Relaxed structures: Cmcm CsCuO(010) on P-3m1 BaMg2As2(0001)

4 cells of CsCuO(010) on 7 of BaMg2As2(0001), with [10-2] along [5-4-10]; the film is strained by +4.1% and −1.6% in the plane and +0.0% along its normal. The learned potential PET-MAD placed the film on the substrate, for up to three pairs of terminations. DFT then relaxed up to 6 Å on each side of the interface, with the rest of the substrate held and the rest of the film rigid, and the same atoms of each slab alone.

The interface (42 As, 21 Ba, 40 Cs, 40 Cu, 42 Mg and 40 O atoms), relaxed in r2SCAN+rVV10:
225
Lattice="-2.234 11.6083 0 -8.9361 -7.7389 0 0 0 60.48" pbc="T T F"
Mg -8.941 -2.578 6.737
Mg -4.473 -2.578 6.737
Mg -6.707 1.292 6.737
Mg -2.239 1.292 6.737
Mg -8.941 5.161 6.737
Mg -4.473 5.161 6.737
Mg -2.239 9.03 6.737
As -8.939 -5.159 7.313
As -6.705 -1.289 7.313
As -2.237 -1.289 7.313
As -8.939 2.58 7.313
As -4.471 2.58 7.313
As -6.705 6.449 7.313
As -2.237 6.449 7.313
Ba -8.934 -7.734 9.51
Ba -6.7 -3.865 9.51
Ba -8.934 0.005 9.51
Ba -4.466 0.005 9.51
Ba -6.7 3.874 9.51
Ba -2.232 3.874 9.51
Ba -4.466 7.744 9.51
As -8.936 -2.58 11.616
As -4.468 -2.58 11.616
As -6.702 1.29 11.616
As -2.234 1.29 11.616
As -8.936 5.159 11.616
As -4.468 5.159 11.616
As -2.234 9.029 11.616
Mg -8.936 -5.159 12.415
Mg -6.702 -1.29 12.415
Mg -2.234 -1.29 12.415
Mg -8.936 2.58 12.415
Mg -4.468 2.58 12.415
Mg -6.702 6.449 12.415
Mg -2.234 6.449 12.415
Mg -8.936 -2.58 14.312
Mg -4.468 -2.58 14.312
Mg -6.702 1.29 14.312
Mg -2.234 1.29 14.312
Mg -8.936 5.159 14.312
Mg -4.468 5.159 14.312
Mg -2.234 9.029 14.312
As -8.936 -5.159 15.111
As -6.702 -1.29 15.111
As -2.234 -1.29 15.111
As -8.936 2.58 15.111
As -4.468 2.58 15.111
As -6.702 6.449 15.111
As -2.234 6.449 15.111
Ba -6.702 -3.869 17.228
Ba -8.936 0 17.228
Ba -4.468 0 17.228
Ba 0 0 17.228
Ba -6.702 3.869 17.228
Ba -2.234 3.869 17.228
Ba -4.468 7.739 17.228
As -8.936 -2.58 19.345
As -4.468 -2.58 19.345
As -6.702 1.29 19.345
As -2.234 1.29 19.345
As -8.936 5.159 19.345
As -4.468 5.159 19.345
As -2.234 9.029 19.345
Mg -8.936 -5.159 20.144
Mg -6.702 -1.29 20.144
Mg -2.234 -1.29 20.144
Mg -8.936 2.58 20.144
Mg -4.468 2.58 20.144
Mg -6.702 6.449 20.144
Mg -2.234 6.449 20.144
Mg -8.936 -2.58 22.041
Mg -4.468 -2.58 22.041
Mg -6.702 1.29 22.041
Mg -2.234 1.29 22.041
Mg -8.936 5.159 22.041
Mg -4.468 5.159 22.041
Mg -2.234 9.029 22.041
As -8.936 -5.159 22.839
As -6.702 -1.29 22.839
As -2.234 -1.29 22.839
As -8.936 2.58 22.839
As -4.468 2.58 22.839
As -6.702 6.449 22.839
As -2.234 6.449 22.839
Ba -6.63 -3.872 24.833
Ba -8.975 -0.033 24.846
Ba -0.101 -0.043 24.879
Ba -4.379 0.026 25.008
Ba -6.616 3.924 24.959
Ba -2.386 3.959 25.059
Ba -4.463 7.713 25.2
As -9.02 5.105 26.847
As -8.874 -2.597 26.965
As -6.751 1.223 26.96
As -2.28 1.413 27.248
Mg -8.927 -5.13 27.301
As -4.391 -2.533 27.253
Mg -8.928 2.552 27.336
As -2.219 9.077 27.255
As -4.568 5.223 27.404
Mg -6.649 -1.399 27.472
Mg -4.826 2.627 28.124
Mg -7.209 6.478 28.102
Mg -2.118 -1.049 28.207
Mg -1.682 6.68 28.2
Cs -2.327 3.765 29.974
O -7.825 6.648 29.996
Cs -4.902 7.633 29.996
O -10.02 -1.303 30.084
O -1.663 -1.125 30.146
O -5.063 2.468 30.094
Cs -10.379 4.494 30.085
Cs -7.393 0.605 30.308
Cu -6.716 -4.02 31.085
Cu -8.845 -2.241 31.167
Cu -5.817 3.554 31.348
Cu -2.511 -0.199 31.439
Cu -4.234 1.568 31.438
Cu -7.27 5.587 31.35
Cu -1.609 7.496 31.439
Cu -2.975 9.591 31.458
O -7.778 -3.164 32.289
O -6.599 4.54 32.666
O -3.33 0.729 32.766
O -2.176 8.594 32.758
Cs -5.396 -1.457 33.189
Cs -0.932 2.55 33.314
Cs -8.782 2.603 33.358
Cs -4.289 6.339 33.38
Cs -6.006 -5.184 34.628
Cs -9.357 -1.315 34.628
Cs -1.538 -1.315 34.628
Cs -4.889 2.554 34.628
O -8.238 -7.119 35.199
O -3.77 -3.249 35.199
O -7.121 0.62 35.199
O -2.653 4.49 35.199
Cu -9.077 -6.152 36.491
Cu -4.609 -2.283 36.491
Cu -6.285 -0.346 36.493
Cu -7.96 1.587 36.491
Cu -9.636 3.524 36.493
Cu -1.816 3.524 36.493
Cu -3.492 5.456 36.491
Cu -5.167 7.393 36.493
O -5.448 -1.317 37.784
O -8.8 2.553 37.784
O -0.98 2.553 37.784
O -4.331 6.422 37.784
Cs -7.686 -3.245 38.355
Cs -3.217 0.625 38.355
Cs -6.569 4.494 38.355
Cs -2.1 8.364 38.355
Cs -8.241 -7.119 39.737
Cs -3.772 -3.25 39.737
Cs -7.123 0.62 39.737
Cs -2.655 4.489 39.737
O -6.004 -5.184 40.308
O -9.355 -1.314 40.308
O -1.536 -1.314 40.308
O -4.887 2.555 40.308
Cu -6.843 -4.218 41.6
Cu -8.518 -2.28 41.602
Cu -10.194 -0.348 41.6
Cu -2.375 -0.348 41.6
Cu -4.05 1.589 41.602
Cu -5.726 3.521 41.6
Cu -7.402 5.458 41.602
Cu -2.933 9.328 41.602
O -7.683 -3.252 42.892
O -3.214 0.618 42.892
O -6.565 4.487 42.892
O -2.097 8.357 42.892
Cs -5.451 -1.31 43.464
Cs -8.803 2.559 43.464
Cs -0.983 2.559 43.464
Cs -4.334 6.429 43.464
Cs -6.006 -5.184 44.846
Cs -9.357 -1.315 44.846
Cs -1.538 -1.315 44.846
Cs -4.889 2.554 44.846
O -8.238 -7.119 45.416
O -3.77 -3.249 45.416
O -7.121 0.62 45.416
O -2.653 4.49 45.416
Cu -9.077 -6.152 46.709
Cu -4.609 -2.283 46.709
Cu -6.285 -0.346 46.711
Cu -7.96 1.587 46.709
Cu -9.636 3.524 46.711
Cu -1.816 3.524 46.711
Cu -3.492 5.456 46.709
Cu -5.167 7.393 46.711
O -5.448 -1.317 48.001
O -8.8 2.553 48.001
O -0.98 2.553 48.001
O -4.331 6.422 48.001
Cs -7.686 -3.245 48.572
Cs -3.217 0.625 48.572
Cs -6.569 4.494 48.572
Cs -2.1 8.364 48.572
Cs -8.242 -7.118 49.902
Cs -3.774 -3.248 49.902
Cs -7.125 0.621 49.902
Cs -2.657 4.491 49.902
O -6.009 -5.192 50.53
O -9.36 -1.322 50.53
O -1.541 -1.323 50.53
O -4.892 2.547 50.53
Cu -6.829 -4.224 51.827
Cu -8.516 -2.268 51.827
Cu -10.18 -0.354 51.827
Cu -2.361 -0.354 51.827
Cu -4.048 1.601 51.827
Cu -5.712 3.515 51.827
Cu -7.399 5.471 51.827
Cu -2.931 9.34 51.827
O -7.66 -3.236 53.076
O -3.192 0.634 53.076
O -6.543 4.503 53.076
O -2.075 8.373 53.076
Cs -5.453 -1.288 53.697
Cs -8.804 2.581 53.697
Cs -0.985 2.581 53.697
Cs -4.336 6.451 53.697

The strained slab of Cmcm CsCuO(010) alone (40 Cs, 40 Cu and 40 O atoms), relaxed in r2SCAN+rVV10:
120
Lattice="-2.234 11.6083 0 -8.9361 -7.7389 0 0 0 38.4" pbc="T T F"
Cs -3.347 -2.889 7.328
Cs -3.23 4.156 7.287
Cs -9.916 4.696 7.305
Cs -7.63 0.237 7.361
O -5.485 -4.729 7.87
O -9.99 -1.821 7.884
O -5.488 2.054 7.883
O -3.229 10.742 7.874
Cu -6.632 -3.986 9.046
Cu -8.832 -2.549 9.057
Cu -2.134 -0.12 9.053
Cu -4.335 1.318 9.057
Cu -6.058 3.281 9.075
Cu -7.138 5.666 9.069
Cu -1.591 7.156 9.074
Cu -2.667 9.521 9.072
O -7.716 -3.25 10.3
O -3.234 0.596 10.304
O -6.591 4.48 10.327
O -2.113 8.348 10.337
Cs -5.468 -1.337 10.991
Cs -1.008 2.542 10.977
Cs -8.832 2.554 11.009
Cs -4.344 6.397 10.998
Cs -6.025 -5.193 12.312
Cs -9.376 -1.323 12.312
Cs -1.557 -1.323 12.312
Cs -4.908 2.546 12.312
O -8.257 -7.127 12.882
O -3.789 -3.257 12.882
O -7.14 0.612 12.882
O -2.672 4.482 12.882
Cu -9.096 -6.161 14.175
Cu -4.628 -2.291 14.175
Cu -6.303 -0.354 14.177
Cu -7.979 1.578 14.175
Cu -9.654 3.515 14.177
Cu -1.835 3.516 14.177
Cu -3.511 5.448 14.175
Cu -5.186 7.385 14.177
O -5.467 -1.325 15.467
O -8.818 2.544 15.467
O -0.999 2.544 15.467
O -4.35 6.414 15.467
Cs -7.704 -3.253 16.038
Cs -3.236 0.616 16.038
Cs -6.587 4.486 16.038
Cs -2.119 8.355 16.038
Cs -8.259 -7.128 17.421
Cs -3.791 -3.258 17.421
Cs -7.142 0.611 17.421
Cs -2.674 4.481 17.421
O -6.023 -5.192 17.991
O -9.374 -1.323 17.991
O -1.555 -1.323 17.991
O -4.906 2.547 17.991
Cu -6.862 -4.226 19.284
Cu -8.537 -2.289 19.286
Cu -10.213 -0.357 19.284
Cu -2.394 -0.356 19.284
Cu -4.069 1.581 19.286
Cu -5.745 3.513 19.284
Cu -7.42 5.45 19.286
Cu -2.952 9.32 19.286
O -7.701 -3.26 20.576
O -3.233 0.61 20.576
O -6.584 4.479 20.576
O -2.116 8.348 20.576
Cs -5.47 -1.318 21.147
Cs -8.821 2.551 21.147
Cs -1.002 2.551 21.147
Cs -4.353 6.421 21.147
Cs -6.025 -5.193 22.529
Cs -9.376 -1.323 22.529
Cs -1.557 -1.323 22.529
Cs -4.908 2.546 22.529
O -8.257 -7.127 23.1
O -3.789 -3.257 23.1
O -7.14 0.612 23.1
O -2.672 4.482 23.1
Cu -9.096 -6.161 24.392
Cu -4.628 -2.291 24.392
Cu -6.303 -0.354 24.395
Cu -7.979 1.578 24.392
Cu -9.654 3.515 24.395
Cu -1.835 3.516 24.395
Cu -3.511 5.448 24.392
Cu -5.186 7.385 24.395
O -5.467 -1.325 25.685
O -8.818 2.544 25.685
O -0.999 2.544 25.685
O -4.35 6.414 25.685
Cs -7.704 -3.253 26.256
Cs -3.236 0.616 26.256
Cs -6.587 4.486 26.256
Cs -2.119 8.355 26.256
Cs -8.26 -7.126 27.586
Cs -3.792 -3.257 27.586
Cs -7.143 0.613 27.586
Cs -2.675 4.482 27.586
O -6.028 -5.2 28.214
O -9.379 -1.331 28.214
O -1.56 -1.331 28.214
O -4.911 2.539 28.214
Cu -6.847 -4.232 29.511
Cu -8.535 -2.277 29.511
Cu -10.198 -0.363 29.511
Cu -2.379 -0.363 29.511
Cu -4.067 1.593 29.511
Cu -5.73 3.507 29.511
Cu -7.418 5.462 29.511
Cu -2.95 9.332 29.511
O -7.678 -3.244 30.76
O -3.21 0.626 30.76
O -6.561 4.495 30.76
O -2.093 8.364 30.76
Cs -5.472 -1.297 31.381
Cs -8.823 2.573 31.381
Cs -1.004 2.573 31.381
Cs -4.355 6.442 31.381
